Relaxed crystal structures

La2AlWN5 (I4mm), relaxed in r2SCAN:
{"group": "I4mm", "cell": {"a": 5.605, "c": 8.166}, "sites": [["La", "4b", 0, 0.5, 0], ["Al", "2a", 0, 0, 0.1814], ["W", "2a", 0, 0, 0.7396], ["N", "2a", 0, 0, 0.9559], ["N", "8c", 0.2477, 0.2477, 0.69]]}

La2AlWN5 (Ima2), relaxed in r2SCAN:
{"group": "Ima2", "cell": {"a": 14.655, "b": 5.808, "c": 5.75}, "sites": [["La", "8c", 0.1257, -0.0019, 0.492], ["W", "4a", 0, 0, -0.0211], ["Al", "4b", 0.25, 0.9409, 1.0039], ["N", "8c", 0.9822, 0.2571, 0.2698], ["N", "8c", 0.1344, 0.0826, 0.0306], ["N", "4b", 0.25, 0.7775, 0.7343]]}

La2AlWN5 (P4/nmm), relaxed in r2SCAN:
{"group": "P4/nmm", "origin": 2, "cell": {"a": 7.291, "c": 5.013}, "sites": [["La", "4e", 0, 0, 0.5], ["Al", "2a", 0.75, 0.25, 0], ["W", "2c", 0.25, 0.25, 0.0621], ["N", "8i", 0.25, 0.5191, 0.1808], ["N", "2c", 0.25, 0.25, 0.7001]]}

Lu2AlWN5 (P4/nmm), no spin, relaxed in r2SCAN:
{"group": "P4/nmm", "origin": 2, "cell": {"a": 6.859, "c": 4.984}, "sites": [["Lu", "4e", 0, 0, 0.5], ["Al", "2a", 0.75, 0.25, 0], ["W", "2c", 0.25, 0.25, 0.082], ["N", "8i", 0.25, 0.528, 0.216], ["N", "2c", 0.25, 0.25, 0.7127]]}

La2WN4 (Fddd), no spin, relaxed in r2SCAN:
{"group": "Fddd", "origin": 2, "cell": {"a": 6.758, "b": 13.221, "c": 10.691}, "sites": [["W", "8a", 0.125, 0.125, 0.125], ["La", "16g", 0.125, 0.125, 0.4369], ["N", "32h", -0.0324, 0.0523, 0.2369]]}

La2AlWN5 (P-1), relaxed in r2SCAN:
{"group": "P-1", "cell": {"a": 6.267, "b": 6.241, "c": 31.874, "alpha": 88.87, "beta": 87.26, "gamma": 63.61}, "sites": [["Al", "2i", 0.9083, 0.6546, 0.0494], ["Al", "2i", 0.4043, 0.6722, 0.0501], ["Al", "2i", 0.9036, 0.1769, 0.0296], ["Al", "2i", 0.407, 0.1682, 0.0312], ["N", "2i", 0.0855, 0.313, 0.0527], ["N", "2i", 0.5795, 0.3203, 0.0552], ["N", "2i", 0.088, 0.8169, 0.0301], ["N", "2i", 0.5935, 0.8136, 0.0288], ["W", "2i", 0.5878, 0.7515, 0.1371], ["N", "2i", 0.8676, 0.7156, 0.1083], ["N", "2i", 0.3255, 0.7862, 0.1073], ["N", "2i", 0.5271, 1.0261, 0.1663], ["N", "2i", 0.6324, 0.4772, 0.1665], ["La", "2i", 0.9038, 0.0751, 0.1301], ["La", "2i", 0.2766, 0.4245, 0.1327], ["W", "2i", 0.0627, 0.7471, 0.2364], ["N", "2i", 0.0228, 0.0145, 0.2045], ["N", "2i", 0.1202, 0.4724, 0.2065], ["N", "2i", 0.3234, 0.7009, 0.2679], ["N", "2i", 0.7845, 0.7974, 0.2676], ["La", "2i", 0.3742, 0.0618, 0.2389], ["La", "2i", 0.7523, 0.4288, 0.2385], ["W", "2i", 0.0386, 0.2482, 0.3435], ["N", "2i", 0.3177, 0.1992, 0.313], ["N", "2i", 0.775, 0.2962, 0.3129], ["N", "2i", 0.9846, 0.5203, 0.3739], ["N", "2i", 0.0774, 0.977, 0.3739], ["La", "2i", 0.3514, 0.5632, 0.3426], ["La", "2i", 0.7265, 0.9331, 0.3425], ["W", "2i", 0.5131, 0.2495, 0.4473], ["N", "2i", 0.4738, 0.5206, 0.4167], ["N", "2i", 0.5672, 0.9781, 0.4166], ["N", "2i", 0.7765, 0.2013, 0.478], ["N", "2i", 0.2346, 0.2982, 0.478], ["La", "2i", 0.826, 0.564, 0.4478], ["La", "2i", 0.1999, 0.935, 0.4478]]}

La2AlWN5 (C2/m), relaxed in r2SCAN:
{"group": "C2/m", "cell": {"a": 6.792, "b": 15.945, "c": 6.087, "beta": 116.56}, "sites": [["La", "8j", 0.2026, 0.1436, 0.8194], ["W", "4h", 0, 0.348, 0.5], ["Al", "4i", 0.143, 0, 0.2308], ["N", "4i", 0.1729, 0, 0.9389], ["N", "8j", 0.2329, 0.0957, 0.4263], ["N", "8j", 0.4665, 0.2131, 0.229]]}

La2AlWN5 (P21/c), relaxed in r2SCAN:
{"group": "P2_1/c", "cell": {"a": 6.025, "b": 7.957, "c": 11.47, "beta": 90.02}, "sites": [["La", "4e", 0.6624, -0.001, 0.1634], ["La", "4e", 0.7342, 0.5234, 0.117], ["W", "4e", 0.1645, 0.236, 0.1102], ["Al", "4e", 0.1988, 0.7938, 0.1323], ["N", "4e", 0.9573, 0.2906, 0.996], ["N", "4e", 0.2693, 0.015, 0.0926], ["N", "4e", 1.029, 0.2886, 0.2535], ["N", "4e", 0.3849, 0.3815, 0.0781], ["N", "4e", 0.458, 0.7204, 0.2]]}

La2AlWN5 (P42/mbc), relaxed in r2SCAN:
{"group": "P4_2/mbc", "cell": {"a": 11.15, "c": 7.708}, "sites": [["La", "4b", 0, 0, 0.25], ["La", "4d", 0, 0.5, 0.25], ["La", "8g", 0.243, 0.743, 0.25], ["W", "8h", 0.2436, 0.0065, 0], ["Al", "8h", 0.9926, 0.2478, 0], ["N", "8h", 0.1314, 0.1273, 0], ["N", "8h", 0.1297, 0.866, 0], ["N", "8h", 0.3892, 0.1062, 0], ["N", "16i", 0.2682, 0.9696, 0.2494]]}

La2AlWN5 (P1), relaxed in r2SCAN:
{"group": "P1", "cell": {"a": 6.3, "b": 6.17, "c": 31.944, "alpha": 88.72, "beta": 87.16, "gamma": 63.37}, "sites": [["Al", "1a", 0.908, 0.655, 0.05], ["Al", "1a", 0.6819, 0.1543, 0.9489], ["Al", "1a", 0.4001, 0.6762, 0.0506], ["Al", "1a", 0.1774, 0.1763, 0.9492], ["Al", "1a", 0.8979, 0.1865, 0.0285], ["Al", "1a", 0.6631, 0.6872, 0.9702], ["Al", "1a", 0.4027, 0.1796, 0.0308], ["Al", "1a", 0.1684, 0.6785, 0.969], ["N", "1a", 0.0856, 0.3057, 0.055], ["N", "1a", 0.8654, 0.8048, 0.9437], ["N", "1a", 0.5813, 0.3149, 0.0581], ["N", "1a", 0.3595, 0.8156, 0.9418], ["N", "1a", 0.0921, 0.8063, 0.0262], ["N", "1a", 0.8526, 0.308, 0.9722], ["N", "1a", 0.5959, 0.8061, 0.0263], ["N", "1a", 0.3623, 0.3044, 0.9738], ["W", "1a", 0.5808, 0.763, 0.1364], ["W", "1a", 0.3993, 0.2613, 0.8628], ["N", "1a", 0.8607, 0.7264, 0.1077], ["N", "1a", 0.665, 0.2251, 0.8913], ["N", "1a", 0.32, 0.7996, 0.1062], ["N", "1a", 0.1247, 0.298, 0.8933], ["N", "1a", 0.5203, 0.0361, 0.1664], ["N", "1a", 0.3535, 0.5348, 0.8328], ["N", "1a", 0.6224, 0.4879, 0.1662], ["N", "1a", 0.4556, 0.9858, 0.8331], ["La", "1a", 0.8968, 0.092, 0.1282], ["La", "1a", 0.7126, 0.5894, 0.8705], ["La", "1a", 0.2711, 0.4325, 0.1329], ["La", "1a", 0.0883, 0.9298, 0.867], ["W", "1a", 0.0534, 0.7534, 0.2358], ["W", "1a", 0.9215, 0.2533, 0.7636], ["N", "1a", 0.0165, 0.0211, 0.2035], ["N", "1a", 0.9621, 0.9774, 0.7936], ["N", "1a", 0.1094, 0.4767, 0.206], ["N", "1a", 0.8686, 0.5217, 0.7957], ["N", "1a", 0.3141, 0.7032, 0.2672], ["N", "1a", 0.659, 0.3072, 0.7325], ["N", "1a", 0.7752, 0.8072, 0.2668], ["N", "1a", 0.198, 0.2029, 0.7322], ["La", "1a", 0.3648, 0.0682, 0.2388], ["La", "1a", 0.6131, 0.933, 0.7612], ["La", "1a", 0.7442, 0.4323, 0.238], ["La", "1a", 0.2339, 0.5691, 0.7605], ["W", "1a", 0.0298, 0.2531, 0.3433], ["W", "1a", 0.9516, 0.7534, 0.656], ["N", "1a", 0.3093, 0.2003, 0.313], ["N", "1a", 0.6731, 0.8056, 0.6866], ["N", "1a", 0.7665, 0.3053, 0.3127], ["N", "1a", 0.216, 0.7006, 0.6863], ["N", "1a", 0.9782, 0.5257, 0.3739], ["N", "1a", 0.0027, 0.4812, 0.6253], ["N", "1a", 0.0656, 0.9808, 0.374], ["N", "1a", 0.9153, 0.0261, 0.6254], ["La", "1a", 0.3423, 0.5696, 0.3422], ["La", "1a", 0.6396, 0.4366, 0.6573], ["La", "1a", 0.7183, 0.9364, 0.342], ["La", "1a", 0.2636, 0.0698, 0.6572], ["W", "1a", 0.5039, 0.2534, 0.4467], ["W", "1a", 0.4775, 0.7534, 0.5526], ["N", "1a", 0.4675, 0.5258, 0.4159], ["N", "1a", 0.5139, 0.4813, 0.5835], ["N", "1a", 0.5557, 0.9815, 0.4158], ["N", "1a", 0.4257, 0.0256, 0.5834], ["N", "1a", 0.767, 0.2012, 0.4773], ["N", "1a", 0.2143, 0.8056, 0.522], ["N", "1a", 0.2253, 0.3057, 0.4773], ["N", "1a", 0.7561, 0.701, 0.522], ["La", "1a", 0.8162, 0.5696, 0.4475], ["La", "1a", 0.1651, 0.4375, 0.5518], ["La", "1a", 0.191, 0.9375, 0.4475], ["La", "1a", 0.7902, 0.0695, 0.5518]]}

La2AlWN5 (P21/m), relaxed in r2SCAN:
{"group": "P2_1/m", "cell": {"a": 6.393, "b": 16.333, "c": 6.234, "beta": 116.19}, "sites": [["La", "4f", 0.5605, 0.089, 0.7233], ["La", "4f", 0.9323, 0.1194, 0.3484], ["W", "4f", 0.24, 0.0993, 0.0256], ["Al", "2e", 0.3907, 0.25, 0.8334], ["Al", "2e", 0.8802, 0.25, 0.7929], ["N", "2e", 0.0641, 0.25, 0.6231], ["N", "2e", 0.5593, 0.25, 0.6578], ["N", "4f", 0.4994, 0.1592, 0.0489], ["N", "4f", 0.9621, 0.1531, 0.9783], ["N", "4f", 0.2055, 0.0263, 0.7829], ["N", "4f", 0.3021, 0.0495, 0.3105]]}

La2AlWN5 (Imm2), relaxed in r2SCAN:
{"group": "Imm2", "cell": {"a": 5.845, "b": 7.703, "c": 5.773}, "sites": [["La", "4d", 0, 0.2495, 0], ["Al", "2a", 0, 0, 0.4352], ["W", "2b", 0, 0.5, 0.535], ["N", "2b", 0, 0.5, 0.2102], ["N", "4c", 0.2327, 0, 0.2112], ["N", "4d", 0, 0.2277, 0.5469]]}

La2AlWN5 (Cc), relaxed in r2SCAN:
{"group": "Cc", "cell": {"a": 10.004, "b": 5.848, "c": 9.845, "beta": 109.06}, "sites": [["La", "4a", 0, 0.2446, 0], ["La", "4a", 0.2677, 0.2138, 0.7752], ["Al", "4a", 0.0996, 0.2446, 0.352], ["W", "4a", 0.4203, 0.2503, 0.1335], ["N", "4a", 0.0281, 0.2433, 0.5089], ["N", "4a", 0.24, 0.2776, 1.0055], ["N", "4a", 0.2747, 0.1861, 0.3432], ["N", "4a", 0.4907, 0.0203, 0.7369], ["N", "4a", 0.4832, 0.4948, 0.7467]]}

La2WN4 (Aea2), no spin, relaxed in r2SCAN:
{"group": "Aea2", "cell": {"a": 5.685, "b": 12.618, "c": 5.705}, "sites": [["W", "4a", 0, 0, 0.975], ["La", "8b", 0.995, 0.3531, -0.013], ["N", "8b", 0.2521, 0.9954, 0.2626], ["N", "8b", 0.0176, 0.1616, 0.0304]]}

La2AlWN5 (Ima2), relaxed in r2SCAN+rVV10:
{"group": "Ima2", "cell": {"a": 14.63, "b": 5.789, "c": 5.727}, "sites": [["La", "8c", 0.1259, 0.997, 0.492], ["W", "4a", 0, 0, 0.9785], ["Al", "4b", 0.25, 0.9425, 0.0039], ["N", "8c", 0.9821, 0.256, 0.2675], ["N", "8c", 0.1344, 0.0832, 0.0273], ["N", "4b", 0.25, 0.7732, 0.7374]]}

La2AlWN5 (P212121), relaxed in r2SCAN:
{"group": "P2_12_12_1", "cell": {"a": 8.035, "b": 8.173, "c": 8.381}, "sites": [["La", "4a", -0.0076, -0.0298, -0.0418], ["La", "4a", 0.4935, 0.4485, 0.5207], ["W", "4a", 0.2369, 0.2412, 0.1891], ["Al", "4a", 0.7086, 0.7023, 0.7396], ["N", "4a", 0.2592, 0.0231, 0.2508], ["N", "4a", 0.028, 0.3177, 0.2551], ["N", "4a", 0.2455, 0.2743, 0.9693], ["N", "4a", 0.4174, 0.3534, 0.2618], ["N", "4a", 0.7603, 0.8049, 0.925]]}

La2AlWN5 (P21/c), relaxed in r2SCAN:
{"group": "P2_1/c", "cell": {"a": 6.367, "b": 9.93, "c": 9.649, "beta": 100.65}, "sites": [["La", "4e", 0.0815, 0.0455, 0.1977], ["La", "4e", 0.3535, 0.6898, 0.0581], ["Al", "4e", 0.454, 0.5554, 0.3851], ["W", "4e", 0.2372, 0.1444, 0.611], ["N", "4e", 0.0238, 0.7172, 0.8752], ["N", "4e", 0.2668, 0.5105, 0.2243], ["N", "4e", 0.2728, 0.0813, 0.437], ["N", "4e", 0.315, 0.5583, 0.5424], ["N", "4e", 0.4445, 0.2233, 0.1627]]}

Lu2AlWN5 (P21/c), no spin, relaxed in r2SCAN:
{"group": "P2_1/c", "cell": {"a": 6.064, "b": 9.795, "c": 8.845, "beta": 100.55}, "sites": [["Lu", "4e", 0.0584, 0.0629, 0.1795], ["Lu", "4e", 0.343, 0.7151, 0.0733], ["Al", "4e", 0.4523, 0.56, 0.3749], ["W", "4e", 0.255, 0.1372, 0.5856], ["N", "4e", 0.0066, 0.7301, 0.915], ["N", "4e", 0.2406, 0.5253, 0.2028], ["N", "4e", 0.3014, 0.0939, 0.394], ["N", "4e", 0.2968, 0.5457, 0.5452], ["N", "4e", 0.4998, 0.2474, 0.1532]]}

Lu2AlWN5 (C2/m), no spin, relaxed in r2SCAN:
{"group": "C2/m", "cell": {"a": 6.349, "b": 14.935, "c": 5.879, "beta": 116.29}, "sites": [["Lu", "8j", 0.207, 0.1443, 0.8134], ["W", "4h", 0, 0.3455, 0.5], ["Al", "4i", 0.1338, 0, 0.2352], ["N", "4i", 0.1993, 0, 0.9557], ["N", "8j", 0.2106, 0.0996, 0.4398], ["N", "8j", 0.4584, 0.2168, 0.2154]]}
